Relaxed point defects in B2Be7Si7As16 (P-4)

Each is one defect in a periodic cell, named by the atoms that it adds and removes. Nearby atoms may have rearranged, and its site needn't be the most stable one. Unless it was free, the lattice is the bulk crystal's, which may come from another functional.

One interstitial H atom (As64B8Be28HSi28, charge +1), loosely relaxed in r2SCAN:
129
Lattice="10.5069 0 0 0 10.5069 0 0 0 21.1297" pbc="T T T"
As 1.269 1.365 1.14
As 6.521 1.366 1.139
As 3.995 3.879 1.138
As 9.251 3.878 1.141
As 1.27 6.615 1.139
As 6.523 6.62 1.14
As 3.998 9.131 1.141
As 9.251 9.133 1.14
Be 0.006 2.62 2.49
Be 5.256 2.622 2.488
Si 2.632 5.248 2.49
Si 7.885 5.248 2.488
Be 0.006 7.873 2.486
Be 5.262 7.877 2.491
Si 2.633 10.502 2.487
Si 7.883 10.501 2.487
As 3.932 1.416 3.829
As 9.184 1.415 3.828
As 1.331 3.828 3.83
As 6.58 3.829 3.827
As 3.933 6.671 3.827
As 9.186 6.67 3.827
As 1.33 9.082 3.825
As 6.584 9.085 3.834
Si 0.004 10.5 5.15
Be 2.633 2.625 5.189
Be 7.881 2.624 5.185
Si 0.004 5.25 5.154
Si 5.258 5.253 5.154
Be 2.632 7.879 5.185
Be 7.889 7.877 5.188
Si 5.257 10.505 5.16
As 1.415 1.295 6.508
As 6.669 1.3 6.517
As 3.851 3.95 6.517
As 9.096 3.949 6.511
As 1.418 6.553 6.512
As 6.67 6.554 6.511
As 3.843 9.203 6.515
As 9.102 9.205 6.517
Si 5.263 2.628 7.849
Si 10.488 2.599 7.827
Si 0.019 7.888 7.836
Si 5.261 7.88 7.837
Be 2.637 0.008 7.871
Be 7.877 5.248 7.865
Be 2.63 5.258 7.865
Be 7.879 10.502 7.873
As 3.955 1.225 9.208
As 9.2 1.208 9.21
As 1.312 4.002 9.172
As 6.567 4.036 9.211
As 3.965 6.464 9.201
As 9.183 6.508 9.184
As 1.31 9.3 9.205
As 6.556 9.287 9.202
Be 10.334 5.13 10.434
Si 7.878 2.617 10.545
Si 2.714 7.95 10.506
Be 0.007 0.002 10.565
Be 5.272 0.018 10.558
Si 2.626 2.614 10.554
Be 5.264 5.252 10.567
Si 7.865 7.888 10.551
H 1.212 5.545 10.973
As 1.221 1.314 11.905
As 6.483 1.318 11.905
As 4.05 3.923 11.893
As 9.276 3.914 11.926
As 6.472 6.57 11.902
As 4.078 9.217 11.917
As 9.283 9.193 11.887
As 1.394 6.677 12.017
Si 2.632 0 13.246
Si 7.888 0.002 13.25
Be 0.019 2.619 13.263
Be 5.259 2.612 13.261
Si 2.729 5.211 13.334
Si 7.865 5.248 13.253
Be 5.276 7.881 13.264
Be 10.42 7.886 13.271
As 3.939 1.402 14.598
As 9.205 1.402 14.594
As 1.326 3.837 14.606
As 6.574 3.828 14.598
As 9.176 6.641 14.605
As 3.988 6.669 14.637
As 1.328 9.069 14.573
As 6.585 9.097 14.597
Be 7.892 2.616 15.947
Si 0.004 10.487 15.936
Si 5.261 10.501 15.943
Be 2.638 2.614 15.957
Si 0.008 5.248 15.953
Si 5.285 5.237 15.97
Be 2.636 7.875 15.955
Be 7.882 7.876 15.955
As 1.424 1.292 17.278
As 6.678 1.302 17.282
As 3.845 3.936 17.289
As 9.096 3.936 17.285
As 1.425 6.559 17.285
As 6.686 6.559 17.299
As 3.845 9.195 17.285
As 9.097 9.188 17.284
Si 0.006 2.614 18.612
Si 5.263 2.618 18.618
Be 2.633 5.245 18.646
Si 0.008 7.876 18.618
Si 5.259 7.874 18.62
Be 2.634 10.5 18.648
Be 7.887 10.501 18.644
Be 7.893 5.246 18.653
As 3.895 1.265 19.975
As 9.145 1.265 19.974
As 1.373 3.973 19.972
As 6.627 3.977 19.976
As 3.891 6.517 19.974
As 9.149 6.519 19.977
As 1.375 9.23 19.977
As 6.627 9.232 19.975
B 2.633 2.62 21.124
B 7.886 2.622 21.126
B 0.006 5.246 21.122
B 5.26 5.249 21.124
B 2.634 7.873 21.126
B 7.887 7.875 21.126
B 0.006 10.502 21.122
B 5.259 10.501 21.125

One interstitial H atom (As64B8Be28HSi28, charge -1), relaxed in r2SCAN:
129
Lattice="10.5069 0 0 0 10.5069 0 0 0 21.1297" pbc="T T T"
B 7.902 2.636 0.003
B 5.262 5.254 0.001
B 0.001 10.499 0.006
B 4.719 0.524 0.481
As 1.252 1.37 1.147
As 3.987 3.895 1.146
As 9.26 3.881 1.146
As 1.274 6.621 1.141
As 6.55 6.608 1.131
As 9.256 9.109 1.131
As 6.542 1.459 1.187
As 3.958 9.125 1.151
H 4.083 1.145 1.295
Be 10.504 2.614 2.505
Si 7.883 5.242 2.501
Si 2.634 5.258 2.499
Be 0.01 7.882 2.504
Be 5.271 7.881 2.466
Si 2.614 10.492 2.517
Si 7.872 10.497 2.46
Be 5.259 2.667 2.552
As 9.168 1.404 3.835
As 1.333 3.828 3.842
As 3.937 6.684 3.834
As 9.188 6.667 3.838
As 6.578 9.089 3.827
As 3.928 1.41 3.879
As 6.581 3.859 3.879
As 1.305 9.09 3.869
Be 2.628 2.623 5.218
Be 7.879 2.616 5.206
Si 0.004 5.246 5.169
Si 5.254 5.274 5.188
Be 2.626 7.878 5.204
Be 7.882 7.881 5.194
Si 5.258 10.5 5.181
Si 10.491 10.503 5.181
As 1.404 1.298 6.534
As 6.67 1.292 6.54
As 9.102 3.941 6.53
As 3.849 3.953 6.537
As 1.414 6.546 6.532
As 6.67 6.564 6.54
As 3.85 9.194 6.537
As 9.089 9.199 6.54
Si 0.004 2.62 7.871
Si 5.259 2.622 7.867
Be 2.632 5.249 7.894
Be 7.885 5.247 7.886
Si 0.005 7.874 7.864
Si 5.26 7.878 7.875
Be 2.629 10.501 7.886
Be 7.883 10.498 7.9
As 3.953 1.21 9.219
As 9.208 1.211 9.226
As 1.312 4.028 9.223
As 6.568 4.026 9.223
As 3.957 6.464 9.225
As 9.209 6.463 9.218
As 1.312 9.28 9.221
As 6.568 9.278 9.23
Si 2.633 2.617 10.56
Si 7.887 2.615 10.564
Be 0.008 5.245 10.575
Be 5.261 5.241 10.58
Si 2.635 7.871 10.56
Si 7.892 7.867 10.566
Be 0.009 10.497 10.58
Be 5.261 10.494 10.572
As 1.233 1.305 11.913
As 6.479 1.3 11.905
As 4.046 3.918 11.912
As 9.304 3.919 11.907
As 1.23 6.559 11.908
As 6.484 6.556 11.914
As 4.049 9.175 11.906
As 9.303 9.173 11.915
Be 0.007 2.608 13.267
Be 5.267 2.602 13.26
Si 2.639 5.241 13.254
Si 7.894 5.229 13.254
Be 0.022 7.864 13.269
Be 5.266 7.868 13.264
Si 2.648 10.492 13.253
Si 7.888 10.489 13.254
As 3.955 1.391 14.604
As 9.201 1.384 14.602
As 1.33 3.826 14.596
As 6.586 3.805 14.59
As 3.955 6.645 14.597
As 9.205 6.644 14.594
As 1.353 9.077 14.598
As 6.582 9.082 14.604
Be 2.639 2.608 15.95
Si 0.014 5.236 15.943
Si 5.272 5.218 15.928
Si 0.025 10.478 15.935
Be 7.885 2.59 15.965
Be 2.665 7.87 15.969
Be 7.893 7.854 15.951
Si 5.266 10.486 15.964
As 1.427 1.29 17.281
As 6.678 1.273 17.322
As 3.849 3.929 17.278
As 9.106 3.917 17.279
As 6.682 6.516 17.259
As 1.431 6.552 17.279
As 3.886 9.17 17.328
As 9.111 9.18 17.274
Si 0.008 2.608 18.623
Si 5.254 2.619 18.63
Be 7.902 5.232 18.637
Be 2.645 5.251 18.644
Si 0.012 7.862 18.618
Si 5.358 7.856 18.642
Be 2.637 10.497 18.65
Be 7.898 10.43 18.667
As 9.141 1.253 19.976
As 3.768 1.382 19.973
As 1.344 4.015 19.977
As 6.629 3.98 19.977
As 3.914 6.521 19.964
As 9.193 6.465 19.982
As 6.746 9.094 19.993
As 1.371 9.227 19.978
B 2.555 2.703 21.102
B 0.019 5.244 21.121
B 7.959 7.795 21.072
B 2.637 7.867 21.12

One interstitial H atom (As64B8Be28HSi28, atomic moments summing to 0.5 μB), loosely relaxed in r2SCAN:
129
Lattice="10.5069 0 0 0 10.5069 0 0 0 21.1297" pbc="T T T"
B 7.904 2.634 0.012
B 5.235 5.233 0.014
B 7.735 7.748 0.026
B 2.637 7.906 0.012
H 10.248 10.286 0.934
As 6.525 1.361 1.145
As 1.43 1.553 1.105
As 4.031 3.911 1.147
As 1.271 6.619 1.148
As 9.252 3.894 1.159
As 6.427 6.549 1.164
As 4 9.149 1.159
As 8.888 8.73 1.402
Si 2.637 0.04 2.478
Be 0.029 2.638 2.481
Be 5.264 2.621 2.507
Si 2.628 5.248 2.506
Si 7.864 5.236 2.514
Be 5.226 7.87 2.522
Si 7.8 10.459 2.539
Be 0.009 7.794 2.55
As 9.199 1.377 3.791
As 1.305 9.114 3.801
As 3.932 1.421 3.857
As 1.322 3.831 3.856
As 6.581 3.812 3.859
As 9.165 6.632 3.891
As 3.909 6.667 3.86
As 6.518 9.071 3.906
Be 2.629 2.629 5.213
Be 7.895 2.588 5.188
Si 5.251 5.246 5.178
Si 10.503 5.223 5.213
Be 2.597 7.89 5.192
Be 7.864 7.871 5.23
Si 5.212 10.503 5.22
Si 10.502 10.501 5.177
As 1.407 1.3 6.532
As 6.657 1.294 6.537
As 3.845 3.95 6.542
As 9.091 3.911 6.544
As 6.651 6.543 6.549
As 1.399 6.561 6.538
As 9.089 9.203 6.536
As 3.805 9.192 6.556
Be 2.609 -0.001 7.907
Si -0.001 2.609 7.884
Si 5.256 2.625 7.877
Be 7.878 5.238 7.893
Be 2.625 5.257 7.893
Si 5.239 7.874 7.878
Si 10.497 7.882 7.877
Be 7.876 10.505 7.898
As 3.944 1.218 9.226
As 9.199 1.206 9.236
As 1.305 4.032 9.222
As 6.558 4.036 9.233
As 3.938 6.47 9.235
As 9.196 6.465 9.223
As 1.297 9.285 9.236
As 6.553 9.286 9.223
Be 5.255 0.003 10.582
Si 2.628 2.63 10.568
Si 7.882 2.624 10.568
Be -0.001 5.252 10.58
Be 5.252 5.256 10.586
Si 2.624 7.883 10.577
Si 7.876 7.877 10.563
Be -0.001 10.506 10.594
As 1.219 1.327 11.921
As 6.474 1.32 11.918
As 4.038 3.936 11.916
As 9.288 3.937 11.916
As 1.213 6.573 11.917
As 6.471 6.574 11.919
As 4.041 9.191 11.918
As 9.286 9.186 11.913
Si 2.634 0.008 13.259
Si 7.887 0.001 13.26
Be 0.007 2.641 13.274
Be 5.256 2.63 13.27
Si 2.629 5.258 13.257
Si 7.885 5.26 13.262
Be 0.002 7.888 13.269
Be 5.254 7.881 13.274
As 3.946 1.416 14.61
As 9.199 1.416 14.6
As 6.576 3.844 14.604
As 1.322 3.862 14.615
As 3.931 6.669 14.609
As 9.194 6.677 14.604
As 1.319 9.108 14.603
As 6.578 9.097 14.604
Si 5.278 0.009 15.948
Si 5.259 5.259 15.943
Si 0.007 0.012 15.952
Be 2.639 2.641 15.957
Be 7.895 2.629 15.954
Si 0.008 5.282 15.955
Be 2.627 7.9 15.959
Be 7.887 7.887 15.963
As 1.431 1.32 17.289
As 6.702 1.306 17.304
As 3.851 3.957 17.297
As 9.105 3.958 17.279
As 1.405 6.606 17.311
As 6.671 6.565 17.293
As 3.857 9.212 17.283
As 9.099 9.209 17.3
Be 2.656 0.009 18.639
Si 5.284 2.633 18.61
Si 0.019 2.653 18.609
Be 7.888 5.25 18.644
Be 2.63 5.287 18.636
Si 5.256 7.888 18.621
Be 7.926 0 18.692
Si 10.499 7.924 18.671
As 3.918 1.295 19.969
As 9.2 1.307 19.999
As 1.387 4.018 19.967
As 6.631 3.982 19.987
As 3.885 6.537 19.985
As 9.128 6.516 19.991
As 6.624 9.223 19.996
As 1.406 9.281 19.995
B 5.261 0.002 21.123
B 0.267 0.281 21.076
B 2.737 2.721 21.124
B 0.003 5.259 21.127
